Relaxed point defects in CdGa4As4Se (R3m)

Each is one defect in a periodic cell, named by the atoms that it adds and removes. Nearby atoms may have rearranged, and its site needn't be the most stable one. Unless it was free, the lattice is the bulk crystal's, which may come from another functional.

One Se vacancy (As28Cd7Ga28Se6, charge +2), relaxed in r2SCAN+rVV10:
69
Lattice="-8.0503 -6.9718 0 2.0126 -10.4577 0 0 -2.3239 16.7557" pbc="T T T"
Cd -2.114 -3.464 0
Cd -3.813 -14.076 0.133
Cd -6.021 -10.215 0.145
Cd -0.228 -7.065 0.141
As -4.039 -6.969 2.535
As -6.049 -17.449 2.563
As -4.053 -13.932 2.642
As -2.006 -10.44 2.562
As 0.001 -6.958 2.647
As -2.045 -3.478 2.565
As -6.047 -10.47 2.653
Ga -6.04 -15.15 3.375
Ga -3.989 -11.604 3.377
Ga -0.003 -11.624 3.372
Ga -6.029 -8.12 3.379
Ga -2.032 -8.134 3.376
Ga -4.02 -4.669 3.374
Ga -0.036 -4.632 3.38
As -6.047 -15.109 5.822
As -4.023 -11.613 5.823
As -0.008 -11.614 5.817
As -6.046 -8.125 5.824
As -2.029 -8.125 5.823
As -4.032 -4.648 5.822
As -0.015 -4.639 5.823
Ga -4.019 -16.269 6.602
Ga -6.033 -12.782 6.582
Ga -2.003 -12.788 6.597
Ga -4.025 -9.295 6.602
Ga -0.005 -9.299 6.593
Ga -2.011 -5.811 6.603
Ga 0 -2.32 6.597
As -6.042 -12.777 9.044
As -4.017 -16.268 9.058
As -2.002 -12.782 9.055
As -4.025 -9.294 9.057
As -0.005 -9.298 9.051
As -2.026 -5.801 9.061
As -0.002 -2.333 9.056
Ga -6.027 -17.441 9.798
Ga -4.013 -13.943 9.799
Ga -6.024 -10.463 9.825
Ga -2.006 -10.464 9.827
Ga -4.014 -6.983 9.84
Ga 0.001 -6.975 9.798
Ga -2.001 -3.491 9.855
As -6.038 -17.477 12.289
As -3.985 -13.92 12.29
As -2.025 -10.471 12.295
As -6.043 -10.443 12.295
As -4.005 -6.977 12.306
As -0.035 -6.95 12.292
As -2.013 -3.485 12.327
Ga -6.025 -15.113 12.637
Ga -1.986 -15.137 13.084
Ga -4.041 -11.605 13.075
Ga -0.02 -11.624 13.079
Ga -2.004 -8.176 13.077
Ga -5.993 -8.131 13.076
Ga 0.026 -4.633 13.075
Se -2.102 -15.026 15.507
Se -4.026 -11.686 15.498
Se 0.117 -11.544 15.501
Se -6.105 -8.105 15.5
Se -1.995 -8.119 15.501
Se -0.005 -4.786 15.498
Cd -4.054 -9.312 16.698
Cd -1.914 -12.694 16.754
Cd 0.005 -2.451 16.753

One Se vacancy (As28Cd7Ga28Se6, charge -2), loosely relaxed in r2SCAN+rVV10:
69
Lattice="-8.0503 -6.9718 0 2.0126 -10.4577 0 0 -2.3239 16.7557" pbc="T T T"
As -4.086 -13.905 2.304
As -6.055 -17.394 2.534
As -6.07 -10.423 2.545
As -2.051 -10.439 2.526
As -4.06 -6.958 2.54
As -0.049 -6.965 2.543
As -2.031 -3.48 2.523
Ga -6.026 -15.048 3.302
Ga -4.065 -11.655 3.294
Ga -0.008 -11.606 3.297
Ga -6.058 -8.127 3.343
Ga -2.031 -8.129 3.341
Ga 0.004 -4.657 3.35
Ga -4.094 -4.596 3.252
As -6.029 -15.098 5.791
As -4.021 -11.624 5.787
As 0.002 -11.601 5.776
As -6.044 -8.127 5.811
As -2.03 -8.128 5.813
As -0.016 -4.651 5.815
As -4.033 -4.638 5.762
Ga -4.005 -16.265 6.605
Ga -6.028 -12.784 6.606
Ga -1.988 -12.784 6.586
Ga -4.022 -9.309 6.612
Ga 0.009 -9.285 6.598
Ga -2.015 -5.813 6.626
Ga 0.003 -2.333 6.594
As -1.975 -12.792 9.048
As -3.993 -16.283 9.062
As -6.019 -12.803 9.073
As -4.014 -9.314 9.082
As 0.021 -9.312 9.07
As -1.978 -5.83 9.11
As 0.018 -2.351 9.051
Ga -6.002 -17.467 9.858
Ga -3.971 -13.958 9.859
Ga -6.014 -10.487 9.883
Ga -1.982 -10.485 9.888
Ga -3.989 -6.992 9.905
Ga -1.978 -3.501 9.893
Ga 0.061 -7.016 9.965
As -5.995 -17.429 12.285
As -4.009 -13.979 12.286
As -6.009 -10.5 12.347
As -1.982 -10.48 12.357
As 0.149 -7.082 12.444
As -3.998 -6.984 12.37
As -1.955 -3.504 12.366
Ga -1.989 -15.08 13.108
Ga -3.982 -11.693 13.116
Ga 0.093 -11.62 13.121
Ga -6.036 -8.174 13.108
Ga -1.945 -8.139 13.133
Ga 0.044 -4.742 13.124
Ga -5.783 -15.255 13.583
Se -2.189 -15.018 15.542
Se -6.055 -7.935 15.539
Se -4.262 -11.761 15.558
Se 0.093 -11.393 15.566
Se -1.966 -8.25 15.575
Se -0.012 -4.742 15.562
Cd -4.757 -15.803 16.225
Cd -6.233 -13.35 16.718
Cd -1.99 -12.599 16.673
Cd -4.125 -9.358 16.697
Cd -8.004 -9.325 16.687
Cd 0.421 -8.878 16.708
Cd -2.191 -5.848 16.674

One Se vacancy (As28Cd7Ga28Se6, charge -1, atomic moments summing to 0.6 μB), loosely relaxed in r2SCAN+rVV10:
69
Lattice="-8.0503 -6.9718 0 2.0126 -10.4577 0 0 -2.3239 16.7557" pbc="T T T"
As -4.079 -13.911 2.326
As -6.059 -17.404 2.548
As -6.069 -10.452 2.507
As -2.049 -10.446 2.54
As -4.058 -6.957 2.541
As -0.022 -6.957 2.505
As -2.032 -3.477 2.534
Ga -6.021 -15.057 3.305
Ga -4.061 -11.658 3.301
Ga -0.013 -11.612 3.316
Ga -6.057 -8.14 3.316
Ga -2.022 -8.125 3.311
Ga 0.002 -4.658 3.345
Ga -4.083 -4.606 3.259
As -6.035 -15.099 5.788
As -4.031 -11.625 5.786
As -0.006 -11.612 5.793
As -6.044 -8.137 5.794
As -2.019 -8.122 5.789
As -4.043 -4.636 5.763
As -0.014 -4.644 5.81
Ga -4.012 -16.271 6.594
Ga -6.032 -12.787 6.603
Ga -2.005 -12.789 6.597
Ga -4.016 -9.305 6.591
Ga 0.007 -9.291 6.593
Ga -2.016 -5.811 6.604
Ga 0.003 -2.326 6.604
As -3.999 -16.281 9.061
As -6.028 -12.791 9.071
As -1.996 -12.798 9.069
As -4.009 -9.308 9.069
As 0.012 -9.309 9.067
As -1.99 -5.819 9.092
As 0.014 -2.332 9.074
Ga -6.007 -17.439 9.871
Ga -4.006 -13.965 9.871
Ga -6.013 -10.474 9.88
Ga -1.988 -10.483 9.884
Ga -3.99 -6.99 9.892
Ga 0.046 -7.007 9.922
Ga -1.984 -3.498 9.895
As -6.001 -17.428 12.33
As -4.014 -13.968 12.328
As -6.01 -10.483 12.349
As -1.986 -10.476 12.358
As -3.996 -6.978 12.364
As 0.093 -7.037 12.407
As -1.972 -3.496 12.372
Ga -1.988 -15.092 13.131
Ga -3.985 -11.668 13.138
Ga 0.07 -11.622 13.142
Ga -6.02 -8.163 13.129
Ga -1.961 -8.145 13.143
Ga 0.04 -4.708 13.135
Ga -5.906 -15.181 13.454
Se -2.184 -15.035 15.558
Se -4.224 -11.719 15.571
Se 0.095 -11.457 15.578
Se -1.923 -8.24 15.578
Se -6.062 -7.949 15.554
Se 0.016 -4.769 15.569
Cd -4.698 -15.852 16.288
Cd -6.144 -13.34 16.656
Cd -1.993 -12.627 16.704
Cd -7.994 -9.361 16.714
Cd -4.088 -9.318 16.711
Cd 0.447 -8.966 16.656
Cd -2.17 -5.843 16.697

One As vacancy (As27Cd7Ga28Se7, charge +3), relaxed in r2SCAN+rVV10:
69
Lattice="-8.0503 -6.9718 0 2.0126 -10.4577 0 0 -2.3239 16.7557" pbc="T T T"
As -3.983 -13.953 2.512
As -6.08 -10.494 2.525
As -2.063 -10.428 2.53
As -3.964 -6.943 2.536
As -0.021 -6.948 2.526
As -2.027 -3.519 2.524
Ga -4.05 -11.636 3.382
Ga -1.969 -8.135 3.431
Ga -4.021 -4.662 3.427
Ga -0.025 -4.628 3.433
Ga -6.024 -14.608 3.543
Ga -5.591 -8.382 3.544
Ga -0.444 -11.868 3.551
As -4.04 -11.62 5.827
As -0.009 -4.663 5.847
As -4.016 -4.629 5.847
As -6.046 -15.115 5.873
As 0.01 -11.6 5.874
As -6.071 -8.115 5.865
As -2.041 -8.117 5.852
Ga -3.988 -16.245 6.643
Ga -0.037 -9.269 6.646
Ga 0 -2.368 6.644
Ga -6.029 -12.767 6.667
Ga -2.028 -12.779 6.661
Ga -4.023 -9.313 6.653
Ga -2.011 -5.808 6.657
As -4.031 -16.265 9.076
As -6.042 -12.782 9.096
As -2.015 -12.779 9.091
As -4.04 -9.291 9.084
As 0.001 -9.301 9.077
As -2.013 -5.802 9.084
As -0.005 -2.32 9.08
Ga -2.01 -10.454 9.841
Ga -4.014 -6.967 9.842
Ga 0.001 -6.983 9.844
Ga -6.028 -17.437 9.862
Ga -4.018 -13.95 9.858
Ga -6.038 -10.463 9.865
Ga -2.001 -3.488 9.866
As -6.032 -17.439 12.318
As -4.021 -13.942 12.302
As -6.04 -10.461 12.319
As -2.03 -10.445 12.285
As -3.997 -6.964 12.287
As 0.003 -7.004 12.287
As -2.005 -3.481 12.322
Ga -6.015 -15.117 13.04
Ga -1.999 -15.109 13.039
Ga -4.013 -11.629 13.044
Ga -0.018 -11.606 13.031
Ga -5.988 -8.128 13.027
Ga 0.012 -4.698 13.023
Ga -1.998 -8.146 13.075
Se -6.038 -15.07 15.469
Se -2.033 -15.126 15.469
Se -3.982 -11.646 15.475
Se -0.111 -11.527 15.487
Se -5.884 -8.069 15.478
Se -2.017 -8.144 15.503
Se -0.01 -4.816 15.476
Cd 0.015 -2.338 15.862
Cd -4.077 -16.216 16.693
Cd -2.007 -12.864 16.709
Cd -5.953 -12.762 16.706
Cd -3.967 -9.384 16.714
Cd 0.038 -9.208 16.705
Cd -2.099 -5.836 16.701

One As vacancy (As27Cd7Ga28Se7, charge -3), relaxed in r2SCAN+rVV10:
69
Lattice="-8.0503 -6.9718 0 2.0126 -10.4577 0 0 -2.3239 16.7557" pbc="T T T"
Cd -6.025 -10.479 0.005
Cd -1.99 -10.488 0.037
Cd -2.031 -3.509 0.006
As -6.053 -17.447 2.544
As -4.053 -13.946 2.546
As -6.052 -10.482 2.589
As -2.047 -10.494 2.624
As -4.036 -6.987 2.562
As -0.031 -6.99 2.56
As -2.027 -3.507 2.588
Ga -6.046 -15.13 3.355
Ga 0.008 -11.639 3.394
Ga -6.043 -8.155 3.381
Ga -2.024 -8.167 3.413
Ga -4.048 -4.664 3.373
Ga 0.002 -4.683 3.433
Ga -4.063 -11.669 3.478
As -6.05 -15.153 5.785
As 0.005 -11.661 5.839
As -6.047 -8.176 5.832
As -4.072 -4.649 5.814
As -4.152 -11.725 5.941
As -2.038 -8.168 5.865
As 0.047 -4.734 5.882
Ga -4.049 -16.313 6.642
Ga -2.027 -12.776 6.645
Ga 0.029 -9.339 6.64
Ga -2.043 -5.799 6.623
Ga -4.043 -9.38 6.673
Ga 0.009 -2.404 6.666
Ga -6.092 -13.044 7.123
As -4.045 -16.094 9.084
As -1.989 -12.708 9.084
As -4.167 -9.421 9.129
As 0.102 -9.086 9.077
As -2.033 -5.82 9.065
As 0.116 -2.411 9.119
Ga 0.439 -6.406 9.379
Ga -4.392 -13.444 9.53
Ga -5.999 -17.426 9.78
Ga -1.95 -10.339 9.77
Ga -4.103 -6.989 9.804
Ga -2.001 -3.469 9.791
Ga -6.057 -11.125 9.925
As 0.061 -6.893 12.083
As -4.028 -13.875 12.156
As -6.014 -17.394 12.283
As -1.995 -10.424 12.274
As -4.016 -6.947 12.286
As -1.986 -3.472 12.294
As -6.028 -10.45 12.362
Ga -2.032 -15.05 13.005
Ga -6.019 -15.026 12.996
Ga 0.03 -11.601 13.038
Ga -1.918 -8.076 12.965
Ga -4 -11.623 13.095
Ga -6.017 -8.122 13.073
Ga 0.035 -4.679 13.098
Se -2.003 -8.112 15.441
Se -6.053 -15.093 15.464
Se -2 -15.094 15.479
Se -3.996 -11.629 15.548
Se -0.01 -11.614 15.5
Se -6.029 -8.112 15.525
Se -0.009 -4.668 15.544
Cd -4.028 -16.221 16.719
Cd -3.994 -9.284 16.73
Cd -0.016 -9.277 16.727
Cd -0.002 -2.324 16.72

One As vacancy (As27Cd7Ga28Se7, charge +1), relaxed in r2SCAN+rVV10:
69
Lattice="-8.0503 -6.9718 0 2.0126 -10.4577 0 0 -2.3239 16.7557" pbc="T T T"
Cd 1.903 -10.412 1.286
As -4.018 -13.981 2.423
As -6.074 -10.502 2.44
As -3.967 -6.902 2.447
As -1.994 -3.509 2.44
As -2.052 -10.481 2.465
As -0.019 -6.962 2.454
Ga -6.045 -14.89 3.347
Ga -4.074 -11.663 3.311
Ga -0.145 -11.707 3.314
Ga -1.997 -8.159 3.323
Ga -4.021 -4.619 3.343
Ga -5.76 -8.27 3.369
Ga -0.011 -4.631 3.361
As 0.022 -11.6 5.747
As -6.042 -15.124 5.77
As -4.039 -11.623 5.765
As -6.064 -8.12 5.776
As -2.026 -8.126 5.779
As -0.015 -4.663 5.798
As -4.018 -4.629 5.787
Ga -4.003 -16.255 6.589
Ga -6.033 -12.783 6.592
Ga -2.006 -12.771 6.58
Ga -4.011 -9.308 6.592
Ga -0.009 -9.29 6.595
Ga -2.02 -5.82 6.62
Ga -0.004 -2.346 6.59
As -4.035 -16.266 9.045
As -6.043 -12.779 9.044
As -2.002 -12.774 9.037
As -0.001 -2.318 9.043
As -4.03 -9.304 9.055
As 0.002 -9.285 9.054
As -2.03 -5.812 9.076
Ga -4.014 -13.941 9.834
Ga -6.033 -17.438 9.868
Ga -6.036 -10.463 9.864
Ga -1.987 -10.467 9.862
Ga -4.041 -6.991 9.87
Ga 0.006 -6.961 9.865
Ga -1.996 -3.487 9.864
As -6.034 -17.451 12.333
As -4.014 -13.94 12.289
As -6.046 -10.454 12.326
As -1.984 -10.473 12.33
As -4.043 -6.993 12.339
As 0.008 -6.955 12.326
As -1.996 -3.486 12.328
Ga -6.02 -15.119 13.054
Ga -1.993 -15.119 13.069
Ga -4.012 -11.62 13.068
Ga -1.992 -8.147 13.058
Ga 0.032 -11.646 13.192
Ga -6.041 -8.158 13.2
Ga 0.018 -4.647 13.182
Se -6.048 -15.075 15.471
Se -2.027 -15.129 15.486
Se -3.989 -11.588 15.488
Se -1.99 -8.13 15.479
Se 0.235 -11.785 15.631
Se -6.317 -8.302 15.626
Se 0.013 -4.341 15.601
Cd -4.038 -16.371 16.562
Cd -1.955 -12.757 16.616
Cd -6.096 -12.721 16.575
Cd 0.007 -9.403 16.596
Cd -4.095 -9.196 16.59
Cd -1.901 -5.766 16.577

One As vacancy (As27Cd7Ga28Se7, charge -1), relaxed in r2SCAN+rVV10:
69
Lattice="-8.0503 -6.9718 0 2.0126 -10.4577 0 0 -2.3239 16.7557" pbc="T T T"
Cd -7.679 -7.201 1.131
As -4.219 -14.173 2.54
As -6.01 -10.509 2.478
As -2.121 -10.501 2.529
As -0.078 -6.941 2.509
As -3.935 -6.841 2.48
As -1.963 -3.192 2.553
Ga -5.999 -8.09 3.024
Ga -6.377 -15.451 3.312
Ga -4.114 -11.798 3.31
Ga 0.126 -11.137 3.311
Ga -2.063 -8.144 3.298
Ga -0.038 -4.563 3.287
Ga -4.01 -4.514 3.295
As -6.097 -8.088 5.59
As -6.105 -15.127 5.775
As -4.066 -11.628 5.769
As -0.016 -11.549 5.779
As -2.041 -8.118 5.783
As -4.048 -4.604 5.775
As -0.037 -4.621 5.763
Ga -4.05 -16.272 6.529
Ga -6.078 -12.786 6.55
Ga -4.075 -9.273 6.508
Ga -0.004 -2.284 6.534
Ga -2.019 -12.75 6.578
Ga -2.036 -5.794 6.578
Ga -0.032 -9.28 6.671
As -4.036 -16.273 9.014
As -6.046 -12.78 9.025
As -4.039 -9.292 9.01
As 0.007 -2.315 9.017
As -2.008 -12.773 9.051
As -0.009 -9.276 9.116
As -2.026 -5.803 9.056
Ga -4.02 -13.953 9.828
Ga -6.027 -10.463 9.843
Ga -4.035 -6.984 9.85
Ga -6.028 -17.444 9.866
Ga -2.007 -10.462 9.872
Ga 0.009 -6.945 9.874
Ga -1.99 -3.481 9.859
As -6.019 -17.461 12.332
As -4.01 -13.951 12.296
As -6.029 -10.464 12.309
As -4.017 -6.994 12.32
As 0.028 -6.952 12.334
As -1.987 -3.49 12.336
As -1.977 -10.474 12.351
Ga -6.006 -15.135 13.082
Ga -1.987 -15.13 13.093
Ga -4.001 -11.629 13.096
Ga -1.972 -8.14 13.086
Ga 0.054 -11.656 13.227
Ga -6.01 -8.163 13.169
Ga 0.034 -4.646 13.186
Se -2.036 -15.16 15.512
Se -6.034 -15.15 15.489
Se -3.972 -11.614 15.509
Se -1.941 -8.089 15.5
Se -6.211 -8.295 15.579
Se 0.051 -4.434 15.601
Se 0.268 -11.825 15.663
Cd -6.053 -12.811 16.641
Cd -4.013 -9.21 16.643
Cd -4.031 -16.401 16.705
Cd -1.933 -12.783 16.698
Cd -0.005 -9.449 16.68
Cd -1.913 -5.739 16.72

One As vacancy (As27Cd7Ga28Se7, charge +2, atomic moments summing to 0.4 μB), relaxed in r2SCAN+rVV10:
69
Lattice="-8.0503 -6.9718 0 2.0126 -10.4577 0 0 -2.3239 16.7557" pbc="T T T"
As -4.003 -13.962 2.528
As -6.072 -10.462 2.547
As -0.009 -6.974 2.548
As -4.005 -6.929 2.55
As -1.995 -3.511 2.535
As -2.046 -10.458 2.552
Ga -4.067 -11.632 3.382
Ga -5.936 -8.172 3.396
Ga -2.01 -8.141 3.393
Ga -4.005 -4.641 3.402
Ga 0.007 -4.642 3.41
Ga -6.02 -14.792 3.494
Ga -0.231 -11.762 3.47
As -4.042 -11.617 5.823
As -6.065 -8.118 5.82
As -2.03 -8.123 5.829
As -0.008 -4.657 5.838
As -4.024 -4.635 5.833
As -6.043 -15.116 5.868
As 0.015 -11.61 5.857
Ga -3.998 -16.267 6.631
Ga -6.033 -12.77 6.649
Ga -2.024 -12.781 6.627
Ga -4.028 -9.299 6.614
Ga -0.024 -9.288 6.633
Ga -2.012 -5.812 6.636
Ga 0.016 -2.35 6.634
As -4.026 -16.265 9.072
As -6.04 -12.781 9.088
As -2.011 -12.777 9.071
As -4.034 -9.292 9.063
As 0 -9.299 9.072
As -2.015 -5.805 9.075
As 0.001 -2.324 9.076
Ga -2.009 -10.457 9.844
Ga -4.015 -6.974 9.847
Ga 0.003 -6.98 9.844
Ga -6.026 -17.438 9.858
Ga -4.013 -13.947 9.852
Ga -6.027 -10.463 9.862
Ga -2 -3.488 9.86
As -6.03 -17.439 12.317
As -4.016 -13.939 12.304
As -6.037 -10.465 12.321
As -2.018 -10.455 12.296
As -4.002 -6.968 12.297
As 0.005 -6.994 12.291
As -2.006 -3.484 12.32
Ga -6.014 -15.115 13.047
Ga -5.998 -8.136 13.046
Ga 0.012 -4.685 13.046
Ga -1.999 -15.112 13.06
Ga -4.01 -11.628 13.069
Ga -0.001 -11.618 13.061
Ga -1.994 -8.148 13.076
Se -6.033 -15.087 15.472
Se -2.024 -15.12 15.486
Se -4.001 -11.637 15.496
Se -0.09 -11.547 15.511
Se -2.007 -8.152 15.499
Se -5.902 -8.083 15.489
Se -0.006 -4.806 15.49
Cd 0.022 -2.351 16.077
Cd -4.064 -16.227 16.713
Cd -5.967 -12.789 16.737
Cd -2.021 -12.846 16.737
Cd -3.962 -9.361 16.742
Cd 0.039 -9.219 16.733
Cd -2.088 -5.851 16.721

One As vacancy (As27Cd7Ga28Se7, charge -2, atomic moments summing to 0.6 μB), loosely relaxed in r2SCAN+rVV10:
69
Lattice="-8.0503 -6.9718 0 2.0126 -10.4577 0 0 -2.3239 16.7557" pbc="T T T"
Cd -7.882 -7.287 1.192
As -2.13 -10.489 2.516
As -6.008 -10.436 2.513
As 0.02 -6.985 2.527
As -3.927 -6.865 2.488
As -4.202 -14.158 2.558
As -1.96 -3.235 2.561
Ga -6.069 -7.968 3.067
Ga 0.148 -11.138 3.198
Ga -4.12 -11.769 3.297
Ga -2.02 -8.134 3.264
Ga -0.005 -4.589 3.263
Ga -3.997 -4.538 3.283
Ga -6.28 -15.551 3.366
As -6.064 -8.083 5.633
As 0.009 -11.544 5.71
As -6.08 -15.104 5.819
As -4.049 -11.624 5.765
As -2.017 -8.123 5.761
As -4.036 -4.614 5.774
As -0.015 -4.621 5.754
Ga -1.987 -12.745 6.54
Ga -4.052 -9.27 6.512
Ga 0.007 -2.276 6.521
Ga -4.036 -16.266 6.563
Ga -6.056 -12.77 6.571
Ga -2.013 -5.801 6.56
Ga -0.01 -9.291 6.652
As -4.024 -16.269 9.04
As -6.043 -12.773 9.042
As -2.003 -12.769 9.025
As -4.033 -9.292 9.013
As -2.02 -5.806 9.043
As 0.003 -2.316 9.009
As -0.008 -9.286 9.102
Ga -4.01 -13.942 9.834
Ga -6.026 -10.454 9.848
Ga -6.025 -17.444 9.867
Ga -2.011 -10.461 9.868
Ga -4.022 -6.987 9.861
Ga 0.01 -6.958 9.866
Ga -1.997 -3.483 9.851
As -6.03 -17.467 12.331
As -4.017 -13.951 12.3
As -6.042 -10.46 12.31
As -2 -10.474 12.337
As -4.026 -6.997 12.331
As 0.019 -6.97 12.32
As -2 -3.49 12.322
Ga -6.014 -15.141 13.086
Ga -1.991 -15.129 13.097
Ga -4.019 -11.628 13.099
Ga -1.981 -8.145 13.09
Ga 0.021 -11.649 13.215
Ga -6.023 -8.164 13.201
Ga 0.022 -4.661 13.168
Se -2.049 -15.166 15.514
Se -6.037 -15.117 15.496
Se -3.988 -11.601 15.509
Se -1.95 -8.099 15.505
Se 0.241 -11.814 15.62
Se -6.264 -8.314 15.598
Se 0.028 -4.426 15.565
Cd -4.051 -16.415 16.72
Cd -6.081 -12.769 16.677
Cd -1.94 -12.775 16.689
Cd 0.007 -9.45 16.692
Cd -4.048 -9.193 16.66
Cd -1.911 -5.737 16.727

One Cd vacancy (As28Cd6Ga28Se7, charge -2), relaxed in r2SCAN+rVV10:
69
Lattice="-8.0503 -6.9718 0 2.0126 -10.4577 0 0 -2.3239 16.7557" pbc="T T T"
As -6.047 -17.426 2.271
As -4.052 -13.951 2.539
As -2.001 -10.47 2.534
As -6.045 -10.439 2.532
As -4.048 -6.972 2.535
As 0.003 -6.984 2.531
As -2.013 -3.476 2.532
Ga -6.034 -15.218 3.295
Ga -4.023 -11.625 3.304
Ga 0.101 -11.58 3.292
Ga -6.127 -8.085 3.291
Ga -2.014 -8.144 3.305
Ga 0.009 -4.659 3.306
Ga -4.018 -4.649 3.308
As -6.046 -15.11 5.783
As -4.031 -11.618 5.789
As 0.005 -11.609 5.782
As -6.048 -8.123 5.782
As -2.02 -8.128 5.791
As -4.03 -4.641 5.793
As -0.004 -4.643 5.793
Ga -4.023 -16.269 6.597
Ga -6.033 -12.793 6.588
Ga -1.997 -12.778 6.587
Ga -4.025 -9.294 6.589
Ga 0.005 -9.299 6.598
Ga -2.007 -5.812 6.599
Ga 0.009 -2.319 6.598
As -4.028 -16.266 9.066
As -6.04 -12.781 9.06
As -2.007 -12.781 9.06
As -4.03 -9.296 9.064
As 0.001 -9.293 9.069
As -2.019 -5.812 9.072
As 0 -2.324 9.067
Ga -6.029 -17.436 9.891
Ga -4.014 -13.946 9.872
Ga -6.028 -10.468 9.886
Ga -2 -10.462 9.877
Ga -4.024 -6.981 9.887
Ga 0.009 -6.974 9.882
Ga -2 -3.493 9.888
As -6.038 -17.446 12.344
As -4.026 -13.94 12.333
As -6.05 -10.457 12.34
As -2.009 -10.46 12.34
As 0.005 -6.968 12.344
As -2.004 -3.48 12.343
As -4.031 -6.975 12.351
Ga -6.027 -15.127 13.128
Ga -1.993 -15.107 13.132
Ga -4.024 -11.617 13.132
Ga -2 -8.14 13.13
Ga 0.002 -11.622 13.213
Ga -6.022 -8.143 13.213
Ga 0.01 -4.665 13.214
Se -6.054 -15.066 15.539
Se -2.055 -15.141 15.543
Se -3.981 -11.602 15.545
Se -2.006 -8.125 15.546
Se 0.26 -11.786 15.572
Se -6.317 -8.302 15.571
Se 0.001 -4.335 15.57
Cd -4.065 -16.427 16.692
Cd -6.139 -12.685 16.683
Cd -1.885 -12.738 16.689
Cd 0 -9.456 16.681
Cd -4.149 -9.195 16.689
Cd -1.885 -5.729 16.682

One Cd vacancy (As28Cd6Ga28Se7, charge -1, atomic moments summing to 0.7 μB), relaxed in r2SCAN+rVV10:
69
Lattice="-8.0503 -6.9718 0 2.0126 -10.4577 0 0 -2.3239 16.7557" pbc="T T T"
As -6.044 -17.433 2.256
As -4.049 -13.959 2.526
As -1.999 -10.475 2.523
As -6.04 -10.439 2.52
As -4.04 -6.974 2.523
As 0.007 -6.989 2.517
As -2.007 -3.476 2.519
Ga -6.046 -15.215 3.31
Ga -4.033 -11.619 3.314
Ga 0.089 -11.569 3.309
Ga -6.133 -8.071 3.304
Ga -2.018 -8.14 3.315
Ga -4.027 -4.644 3.319
Ga 0.003 -4.65 3.315
As -6.041 -15.113 5.785
As -4.028 -11.621 5.787
As 0.007 -11.608 5.786
As -6.044 -8.127 5.781
As -2.016 -8.131 5.79
As -4.024 -4.644 5.792
As -0.002 -4.644 5.791
Ga -4.023 -16.269 6.606
Ga -6.036 -12.79 6.595
Ga -2 -12.777 6.596
Ga -4.026 -9.294 6.597
Ga 0.003 -9.294 6.612
Ga -2.007 -5.813 6.608
Ga 0.005 -2.314 6.608
As -4.025 -16.267 9.068
As -6.038 -12.783 9.061
As -2.006 -12.78 9.062
As -4.027 -9.297 9.065
As 0.002 -9.293 9.075
As -2.018 -5.814 9.075
As 0 -2.325 9.069
Ga -6.03 -17.435 9.892
Ga -4.014 -13.944 9.875
Ga -6.029 -10.467 9.883
Ga -2.001 -10.461 9.881
Ga -4.027 -6.983 9.892
Ga 0.009 -6.97 9.888
Ga -2.003 -3.493 9.89
As -6.041 -17.446 12.344
As -4.027 -13.939 12.333
As -6.049 -10.459 12.335
As -2.007 -10.46 12.342
As 0.002 -6.963 12.349
As -2.006 -3.48 12.343
As -4.036 -6.977 12.355
Ga -6.031 -15.123 13.122
Ga -1.999 -15.106 13.127
Ga -4.025 -11.615 13.128
Ga -2.004 -8.138 13.126
Ga -0.002 -11.621 13.212
Ga -6.032 -8.146 13.21
Ga 0.007 -4.655 13.211
Se -6.057 -15.07 15.536
Se -2.053 -15.15 15.541
Se -3.971 -11.605 15.542
Se -2.002 -8.122 15.544
Se 0.272 -11.797 15.57
Se -6.322 -8.311 15.573
Se 0.012 -4.325 15.574
Cd -4.069 -16.425 16.682
Cd -6.124 -12.686 16.67
Cd -1.878 -12.748 16.677
Cd -0.001 -9.465 16.669
Cd -4.143 -9.199 16.676
Cd -1.882 -5.729 16.673

One Ga vacancy (As28Cd7Ga27Se7, charge -3), relaxed in r2SCAN+rVV10:
69
Lattice="-8.0503 -6.9718 0 2.0126 -10.4577 0 0 -2.3239 16.7557" pbc="T T T"
As -6.048 -17.425 2.562
As -4.037 -13.94 2.564
As -2.026 -10.454 2.564
As -6.051 -10.449 2.562
As -4.041 -6.965 2.562
As -0.007 -6.97 2.562
As -2.019 -3.474 2.557
Ga -6.034 -15.113 3.405
Ga -4.029 -11.623 3.39
Ga 0.003 -11.618 3.402
Ga -6.039 -8.135 3.404
Ga -2.013 -8.133 3.384
Ga 0.001 -4.652 3.387
Ga -4.018 -4.647 3.385
As -4.032 -11.615 5.842
As 0.01 -11.603 5.848
As -6.066 -8.115 5.849
As -2.021 -8.134 5.83
As -4.031 -4.643 5.831
As 0.001 -4.639 5.832
As -6.04 -15.128 5.852
Ga -6.036 -12.806 6.646
Ga -1.989 -12.781 6.647
Ga -4.039 -9.283 6.646
Ga -2.003 -5.812 6.635
Ga -0.012 -9.288 6.74
Ga 0.004 -2.339 6.747
Ga -3.998 -16.262 6.753
As -6.026 -12.807 9.091
As -2.001 -12.755 9.091
As -4.065 -9.284 9.091
As -2.005 -5.81 9.079
As -4.224 -16.383 9.165
As 0.185 -9.418 9.154
As -0.005 -2.082 9.157
Ga -3.976 -14.049 9.771
Ga -6.146 -10.446 9.771
Ga -1.952 -10.377 9.774
Ga -0.002 -7.082 9.773
Ga -4.094 -6.904 9.774
Ga -1.9 -3.454 9.768
As -6.034 -17.426 12.024
As -4.041 -13.951 12.272
As -1.998 -10.466 12.273
As -6.04 -10.44 12.272
As -4.039 -6.977 12.274
As 0.022 -6.986 12.273
As -2.009 -3.464 12.273
Ga -6.019 -15.226 13.025
Ga -1.999 -15.106 13.022
Ga -4.016 -11.626 13.022
Ga 0.112 -11.565 13.021
Ga -6.122 -8.084 13.02
Ga -2.001 -8.14 13.021
Ga 0.009 -4.659 13.019
Se -6.04 -15.09 15.497
Se -2.02 -15.106 15.487
Se -4.026 -11.614 15.485
Se -0.01 -11.621 15.493
Se -6.031 -8.135 15.493
Se -2.006 -8.132 15.486
Se -0.004 -4.638 15.483
Cd -6.038 -19.74 16.727
Cd -4.038 -16.274 16.729
Cd -6.042 -12.772 16.729
Cd -2.014 -12.785 16.73
Cd -4.018 -9.293 16.73
Cd 0.011 -9.303 16.729
Cd -2.013 -5.808 16.724
